Relaxed structures: R-3c Zr3O(0001) on Pm-3m LiTl(111)

3 cells of Zr3O(0001) on 4 of LiTl(111), with [01-10] along [10-1]; the film is strained by −0.8% and −0.8% in the plane and +0.7% along its normal. The learned potential PET-MAD placed the film on the substrate, for up to three pairs of terminations. DFT then relaxed up to 6 Å on each side of the interface, with the rest of the substrate held and the rest of the film rigid, and the same atoms of each slab alone.

The interface (24 Li, 15 O, 24 Tl and 45 Zr atoms), relaxed in r2SCAN+rVV10:
108
Lattice="9.7008 0 0 -4.8504 8.4012 0 0 0 38.4" pbc="T T F"
Li 2.413 4.195 7.133
Li 7.263 4.195 7.133
Li -0.012 8.395 7.133
Li 4.838 8.395 7.133
Tl -0.008 2.795 8.031
Tl 4.842 2.795 8.031
Tl -2.433 6.995 8.031
Tl 2.417 6.995 8.031
Li 2.419 1.395 8.939
Li 7.269 1.395 8.939
Li -0.006 5.596 8.939
Li 4.844 5.596 8.939
Tl 2.416 4.196 9.946
Tl 7.267 4.196 9.946
Tl -0.009 8.397 9.946
Tl 4.842 8.397 9.946
Li -0.008 2.797 10.985
Li 4.843 2.797 10.985
Li -2.433 6.998 10.985
Li 2.417 6.998 10.985
Tl 2.419 1.396 11.918
Tl 7.27 1.396 11.918
Tl -0.006 5.596 11.918
Tl 4.845 5.596 11.918
Li 4.854 8.375 12.696
Li 4.857 0.057 12.786
Li -2.396 4.155 13.006
Li 2.498 4.17 12.985
Tl 0.075 2.757 13.724
Tl -2.37 6.943 13.802
Tl 2.411 6.985 13.843
Tl 4.926 2.766 13.898
Li 0.058 5.345 14.86
Li 2.54 1.643 14.958
Li 7.233 1.608 14.951
Li 4.881 5.356 15.099
Tl 0.021 0.095 15.39
Tl -0.041 8.175 15.655
Li 0.046 2.817 16.635
Li -2.241 6.664 16.748
Li 2.182 6.731 16.824
Li 4.841 1.948 17.265
Tl 6.768 3.952 17.327
Tl 2.843 3.93 17.405
Tl 2.14 0.871 17.637
Tl -0.003 5.379 17.638
Tl 7.678 0.949 17.65
Tl 4.826 6.62 17.674
Zr -0.054 7.745 19.843
Zr -0.02 2.108 19.992
Zr 4.818 4.834 20.008
Zr 3.233 2.139 20.091
Zr 6.42 2.113 20.081
Zr -1.646 4.908 20.058
Zr 1.592 4.91 20.098
Zr -3.255 7.667 20.112
Zr 3.211 7.671 20.108
O 4.818 1.124 21.305
O -0.04 3.948 21.314
O 4.817 6.707 21.347
Zr 0.01 0.18 22.612
Zr 3.217 0.232 22.585
Zr 6.373 0.153 22.574
Zr -1.635 3.033 22.597
Zr 1.531 2.967 22.593
Zr 4.86 2.962 22.628
Zr 0 5.797 22.603
Zr 3.213 5.818 22.622
Zr 6.371 5.753 22.613
O 1.598 1.127 23.894
O 6.447 3.918 23.901
O 1.592 6.727 23.896
Zr -0.026 2.011 25.212
Zr 3.169 2.075 25.214
Zr 6.48 2.076 25.205
Zr 4.824 4.811 25.212
Zr -1.681 4.875 25.214
Zr 1.63 4.876 25.205
Zr -0.026 7.612 25.212
Zr -3.221 7.677 25.205
Zr 3.169 7.676 25.214
O 8.06 1.124 26.515
O 3.21 3.924 26.515
O -1.64 6.724 26.515
Zr -0.068 0.158 27.802
Zr 3.252 0.166 27.806
Zr 6.441 0.237 27.803
Zr -1.598 2.967 27.806
Zr 1.59 3.038 27.803
Zr 4.783 2.958 27.802
Zr -3.26 5.838 27.803
Zr -0.068 5.759 27.802
Zr 3.252 5.767 27.806
O 4.824 1.125 29.06
O -0.026 3.925 29.06
O 4.824 6.726 29.06
Zr 0.041 2.044 30.338
Zr 6.422 2.115 30.344
Zr 4.892 4.844 30.338
Zr 1.572 4.915 30.344
Zr 0.041 7.644 30.338
Zr -3.278 7.715 30.344
Zr 3.17 2.001 30.351
Zr -1.681 4.801 30.351
Zr 3.17 7.602 30.351
O 1.593 1.12 31.359
O 6.444 3.921 31.359
O 1.593 6.721 31.359

The strained slab of R-3c Zr3O(0001) alone (15 O and 45 Zr atoms), relaxed in r2SCAN+rVV10:
60
Lattice="9.7008 0 0 -4.8504 8.4012 0 0 0 25.6" pbc="T T F"
Zr 6.419 2.024 7.137
Zr -0.05 2.065 7.146
Zr 1.569 4.824 7.137
Zr 4.8 4.865 7.146
Zr -3.281 7.624 7.137
Zr -0.05 7.666 7.146
Zr 3.221 2.04 7.163
Zr -1.629 4.84 7.163
Zr 3.221 7.641 7.163
O 4.819 1.105 8.428
O -0.031 3.905 8.428
O 4.819 6.706 8.428
Zr 6.403 0.145 9.665
Zr 0.03 0.157 9.668
Zr 3.194 0.209 9.671
Zr 1.553 2.945 9.665
Zr -1.656 3.01 9.671
Zr 4.88 2.957 9.668
Zr -3.298 5.745 9.665
Zr 0.03 5.758 9.668
Zr 3.194 5.81 9.671
O 1.596 1.111 10.983
O 6.447 3.911 10.983
O 1.596 6.711 10.983
Zr -0.022 1.992 12.302
Zr 3.174 2.056 12.305
Zr 6.485 2.057 12.296
Zr 4.829 4.792 12.302
Zr -1.676 4.857 12.305
Zr 1.634 4.857 12.296
Zr -0.022 7.593 12.302
Zr -3.216 7.658 12.296
Zr 3.174 7.657 12.305
O 8.065 1.105 13.606
O 3.215 3.905 13.606
O -1.636 6.706 13.606
Zr -0.063 0.139 14.893
Zr 3.257 0.147 14.897
Zr 6.445 0.218 14.894
Zr -1.594 2.948 14.897
Zr 4.787 2.939 14.893
Zr 1.595 3.019 14.894
Zr -0.063 5.74 14.893
Zr 3.257 5.748 14.897
Zr -3.256 5.819 14.894
O 4.829 1.106 16.151
O -0.021 3.906 16.151
O 4.829 6.707 16.151
Zr 0.046 2.025 17.429
Zr 3.174 1.982 17.441
Zr 6.427 2.096 17.434
Zr -1.676 4.782 17.441
Zr 4.896 4.825 17.429
Zr 1.577 4.896 17.434
Zr 0.046 7.626 17.429
Zr 3.174 7.583 17.441
Zr -3.274 7.697 17.434
O 1.598 1.101 18.45
O 6.448 3.902 18.45
O 1.598 6.702 18.45

The interface (24 Li, 15 O, 24 Tl and 45 Zr atoms), relaxed in r2SCAN+rVV10:
108
Lattice="9.7008 0 0 -4.8504 8.4012 0 0 0 38.4" pbc="T T F"
Tl -0.006 2.798 7.223
Tl 4.844 2.798 7.223
Tl -2.431 6.999 7.223
Tl 2.419 6.999 7.223
Li 2.422 1.396 8.203
Li 7.272 1.396 8.203
Li -0.003 5.597 8.203
Li 4.847 5.597 8.203
Tl 2.42 4.197 8.976
Tl 7.271 4.197 8.976
Tl -0.005 8.397 8.976
Tl 4.846 8.397 8.976
Li -0.005 2.799 10.195
Li 4.845 2.799 10.195
Li -2.431 7 10.195
Li 2.42 7 10.195
Tl 2.421 1.399 11.029
Tl 7.271 1.399 11.029
Tl -0.004 5.6 11.029
Tl 4.846 5.6 11.029
Li -0.002 0.003 12.07
Li 4.849 0.003 12.07
Li -2.427 4.203 12.07
Li 2.423 4.203 12.07
Tl -0.055 2.862 13.141
Tl 2.353 7.024 13.146
Tl 4.837 2.798 13.155
Tl -2.409 6.993 13.159
Li 2.38 1.448 14.275
Li 7.231 1.423 14.318
Li 4.796 5.62 14.258
Li -0.052 5.626 14.481
Tl 4.792 0.02 14.826
Tl 7.224 4.237 14.823
Tl 2.358 4.254 14.812
Tl 9.674 0.016 14.906
Li 0.008 2.922 16.259
Li 2.312 6.91 16.317
Li 4.856 2.785 16.361
Li -2.254 6.886 16.358
Tl 4.9 5.758 17.233
Tl 2.28 1.249 17.251
Tl 7.488 1.275 17.268
Li 4.901 0.264 17.451
Li 2.648 4.04 17.453
Li 7.087 4.004 17.453
Tl 0.053 5.556 17.549
Li 4.868 8.36 17.483
Zr -0.036 1.982 19.79
Zr -3.25 7.54 19.84
Zr 3.21 7.537 19.827
Zr 3.234 1.923 19.929
Zr 6.41 1.915 19.901
Zr 4.832 4.708 19.938
Zr 1.607 4.74 20.009
Zr -1.632 4.776 19.996
Zr -0.042 7.488 19.994
O 4.826 6.619 21.14
O 4.826 0.981 21.214
O -0.028 3.769 21.188
Zr 0.013 0.05 22.436
Zr 6.407 0.022 22.471
Zr 3.206 0.091 22.48
Zr 1.544 2.82 22.467
Zr 4.861 2.83 22.483
Zr -1.645 2.897 22.468
Zr 0.021 5.609 22.505
Zr 3.22 5.736 22.452
Zr 6.397 5.659 22.457
O 1.591 0.985 23.761
O 6.444 3.801 23.758
O 1.602 6.589 23.768
Zr -0.021 1.875 25.076
Zr 3.174 1.939 25.079
Zr 6.485 1.94 25.07
Zr -1.676 4.739 25.079
Zr 1.635 4.74 25.07
Zr 4.829 4.675 25.076
Zr -3.216 7.541 25.07
Zr -0.021 7.476 25.076
Zr 3.174 7.54 25.079
O 8.065 0.988 26.38
O 3.215 3.788 26.38
O -1.635 6.588 26.38
Zr 3.257 0.03 27.67
Zr 9.638 0.022 27.666
Zr 6.446 0.101 27.667
Zr -1.593 2.831 27.67
Zr 4.788 2.822 27.666
Zr 1.595 2.902 27.667
Zr -0.063 5.623 27.666
Zr 3.257 5.631 27.67
Zr -3.255 5.702 27.667
O 4.83 0.989 28.925
O -0.021 3.789 28.925
O 4.83 6.59 28.925
Zr 0.046 1.908 30.202
Zr 3.175 1.865 30.215
Zr 6.428 1.979 30.208
Zr -1.676 4.665 30.215
Zr 4.897 4.708 30.202
Zr 1.577 4.779 30.208
Zr 0.046 7.508 30.202
Zr 3.175 7.466 30.215
Zr -3.273 7.579 30.208
O 1.598 0.984 31.224
O 6.449 3.785 31.224
O 1.598 6.585 31.224

The interface (24 Li, 15 O, 24 Tl and 45 Zr atoms), relaxed in r2SCAN+rVV10:
108
Lattice="9.7008 0 0 -4.8504 8.4012 0 0 0 38.4" pbc="T T F"
Li 2.413 4.195 7.414
Li 7.263 4.195 7.414
Li -0.012 8.395 7.414
Li 4.838 8.395 7.414
Tl -0.008 2.795 8.312
Tl 4.842 2.795 8.312
Tl -2.433 6.995 8.312
Tl 2.417 6.995 8.312
Li 2.419 1.395 9.219
Li 7.269 1.395 9.219
Li -0.006 5.596 9.219
Li 4.844 5.596 9.219
Tl 2.416 4.196 10.227
Tl 7.267 4.196 10.227
Tl -0.009 8.397 10.227
Tl 4.842 8.397 10.227
Li -0.008 2.797 11.266
Li 4.843 2.797 11.266
Li -2.433 6.998 11.266
Li 2.417 6.998 11.266
Tl 2.419 1.396 12.199
Tl 7.27 1.396 12.199
Tl -0.006 5.596 12.199
Tl 4.845 5.596 12.199
Li 4.903 0.03 13.019
Li -2.349 4.115 13.044
Li 4.794 8.393 13.014
Li 2.426 4.182 13.243
Tl 4.914 2.807 14.135
Tl -2.389 7.002 14.12
Tl 0.014 2.748 14.248
Tl 2.395 7.011 14.212
Li 7.292 1.436 15.202
Li 2.545 2.119 15.623
Li 0.558 5.149 15.623
Li 4.205 5.317 15.62
Tl -2.543 4.414 15.785
Tl -4.748 8.328 15.759
Tl -0.08 8.396 15.759
Li -2.412 7.013 17.446
Li 0.673 1.746 17.882
Li 5.392 3.881 17.892
Li 1.173 6.934 17.874
Tl 2.427 4.181 17.972
Tl 7.266 1.395 18.082
Tl 3.793 1.262 18.234
Tl -0.803 4.46 18.193
Tl 4.266 6.846 18.212
O 0.75 1.4 19.672
O 5.667 4.145 19.674
O 0.842 7.014 19.67
Zr -0.808 2.296 20.74
Zr 2.343 2.341 20.704
Zr 5.67 2.349 20.732
Zr -2.514 5.133 20.683
Zr 4.059 5.059 20.711
Zr 0.857 5.169 20.701
Zr -0.78 7.837 20.673
Zr 2.388 7.925 20.736
Zr -4.001 7.994 20.691
O 7.269 1.389 22.012
O 2.422 4.189 22.003
O -2.426 6.992 21.971
Zr 5.651 6.107 23.25
Zr 2.467 0.433 23.25
Zr 8.863 0.441 23.277
Zr 5.647 0.493 23.274
Zr 4.001 3.239 23.273
Zr 7.297 3.244 23.276
Zr 0.803 3.302 23.27
Zr -0.849 6.031 23.251
Zr 2.455 6.037 23.27
O 4.036 1.392 24.574
O -0.815 4.194 24.573
O 4.039 6.993 24.57
Zr -0.772 2.344 25.882
Zr 2.423 2.279 25.888
Zr 5.618 2.344 25.891
Zr -2.428 5.079 25.888
Zr 0.768 5.144 25.891
Zr 4.079 5.145 25.882
Zr -4.082 7.944 25.891
Zr -0.772 7.945 25.882
Zr 2.423 7.88 25.888
O 0.803 1.391 27.193
O 5.654 4.191 27.193
O 0.803 6.991 27.193
Zr 2.38 0.423 28.477
Zr 5.7 0.436 28.482
Zr 8.883 0.505 28.482
Zr 0.85 3.237 28.482
Zr 7.231 3.224 28.477
Zr 4.033 3.306 28.482
Zr 2.38 6.024 28.477
Zr 5.7 6.037 28.482
Zr -0.817 6.106 28.482
O 7.272 1.391 29.728
O 2.421 4.192 29.728
O -2.429 6.992 29.728
Zr -0.828 2.316 31.035
Zr 2.419 2.338 31.034
Zr 5.68 2.31 31.043
Zr -2.431 5.139 31.034
Zr 0.83 5.11 31.043
Zr 4.023 5.117 31.035
Zr -4.021 7.911 31.043
Zr -0.828 7.917 31.035
Zr 2.419 7.939 31.034

The strained slab of R-3c Zr3O(0001) alone (15 O and 45 Zr atoms), relaxed in r2SCAN+rVV10:
60
Lattice="9.7008 0 0 -4.8504 8.4012 0 0 0 25.6" pbc="T T F"
O 0.816 1.397 7.105
O 5.666 4.197 7.105
O 0.816 6.998 7.105
Zr -0.773 2.254 8.117
Zr 2.356 2.341 8.13
Zr 5.694 2.389 8.118
Zr -2.494 5.142 8.13
Zr 4.077 5.054 8.117
Zr 0.844 5.189 8.118
Zr -0.773 7.854 8.117
Zr 2.356 7.942 8.13
Zr -4.007 7.99 8.118
O 7.273 1.396 9.424
O 2.423 4.196 9.424
O -2.427 6.997 9.423
Zr 2.456 0.447 10.667
Zr 8.865 0.448 10.675
Zr 5.65 0.501 10.67
Zr 4.014 3.248 10.675
Zr 7.306 3.247 10.667
Zr 0.799 3.301 10.67
Zr -0.836 6.049 10.675
Zr 2.456 6.048 10.667
Zr 5.649 6.102 10.67
O 4.038 1.402 11.981
O -0.813 4.203 11.981
O 4.038 7.003 11.981
Zr 2.424 2.289 13.298
Zr -0.77 2.354 13.291
Zr 5.62 2.353 13.3
Zr -2.426 5.089 13.298
Zr 0.769 5.154 13.3
Zr 4.08 5.154 13.291
Zr 2.424 7.89 13.298
Zr -4.081 7.954 13.3
Zr -0.77 7.955 13.291
O 0.804 1.4 14.603
O 5.655 4.201 14.603
O 0.804 7.001 14.603
Zr 2.382 0.433 15.887
Zr 5.701 0.446 15.892
Zr 8.885 0.515 15.891
Zr 0.851 3.247 15.892
Zr 7.232 3.234 15.887
Zr 4.034 3.316 15.891
Zr 2.382 6.034 15.887
Zr 5.701 6.047 15.892
Zr -0.816 6.116 15.891
O 7.273 1.401 17.137
O 2.423 4.202 17.137
O -2.428 7.002 17.137
Zr -0.826 2.326 18.445
Zr 2.421 2.348 18.443
Zr -2.43 5.149 18.443
Zr 4.024 5.126 18.445
Zr -0.826 7.927 18.445
Zr 2.421 7.949 18.443
Zr 5.681 2.32 18.452
Zr 0.831 5.12 18.452
Zr -4.02 7.921 18.452
